Computed properties of CuPSe (Pnma)

The starting structure is a guess, made by putting other elements into another crystal's structure, and relaxing or resizing it with learned potentials.

Method
We optimised the atoms and lattice with plane-wave r2SCAN in our DFT code, keeping the symmetry. We then ran the hybrid HISS (our DFT code) on the result. For comparison we relaxed it with PBEsol (our DFT code) and the machine-learned potential MACE-MPA-0.

Computing times, on virtual CPUs of a shared AMD EPYC server
Method | k-points | One run
r2SCAN (our DFT code) | 3×8×6 | 91 s on 1 CPU
r2SCAN (VASP) | 3×8×6 | not given
PBEsol (our DFT code) | 3×8×6 | 56 s on 1 CPU
r2SCAN-L (VASP) | 3×8×6 | not given
r2SCAN+SOC (our DFT code) | 3×8×6 | 2.2 min on 2 CPUs
HSE06 (our DFT code) | 3×8×6 | 83 s on 8 CPUs
HISS (our DFT code) | 3×8×6 | 66 s on 8 CPUs
MACE-MPA-0 | n/a | under 1 s on 1 CPU
One run is the wall time to compute the 12-atom cell from scratch, at fixed geometry with those k-points, plus any analysis of its bands, orbitals and charges, which differs between methods.

The formation energy's elemental references include orthorhombic P. HISS tends to make a metal's bands too wide and its moments too large, so a GGA is often nearer to measurement. HISS is a doubly range-separated hybrid on PBE, with exact exchange only at middle range. The density of states is a broadened average over interpolated bands, and can be 20% or more from the value at the Fermi level itself.

Structure
data_CuPSe
_symmetry_space_group_name_H-M 'Pnma'
_symmetry_Int_Tables_number 62
_cell_length_a 11.507
_cell_length_b 3.735
_cell_length_c 5.401
_cell_angle_alpha 90
_cell_angle_beta 90
_cell_angle_gamma 90
loop_
_atom_site_label
_atom_site_fract_x
_atom_site_fract_y
_atom_site_fract_z
P1 0.0112 0.25 0.3738
Cu1 0.1555 0.25 0.1081
Se1 0.3364 0.25 0.3287

Stability
At 0 K, PBEsol finds no imaginary vibration at the zone centre.

Properties
Formation energy (eV/atom): r2SCAN gives −0.187, PBEsol gives −0.141, MACE-MPA-0 gives −0.130
Volume per atom (Å³): r2SCAN gives 19.34, PBEsol gives 18.93, MACE-MPA-0 gives 19.69
Bulk modulus (GPa): PBEsol gives 81, MACE-MPA-0 gives 54
Density of states within 0.4 eV of E_F (states/eV per atom): r2SCAN gives 0.19, HISS gives 0.06, PBEsol gives 0.21
Shear modulus (GPa): PBEsol gives 28, MACE-MPA-0 gives 18
Debye temperature from elasticity (K): PBEsol gives 294, MACE-MPA-0 gives 239
Highest phonon at Γ (cm⁻¹): PBEsol gives 421, MACE-MPA-0 gives 373

It has no band gap in r2SCAN. It has none in HISS either.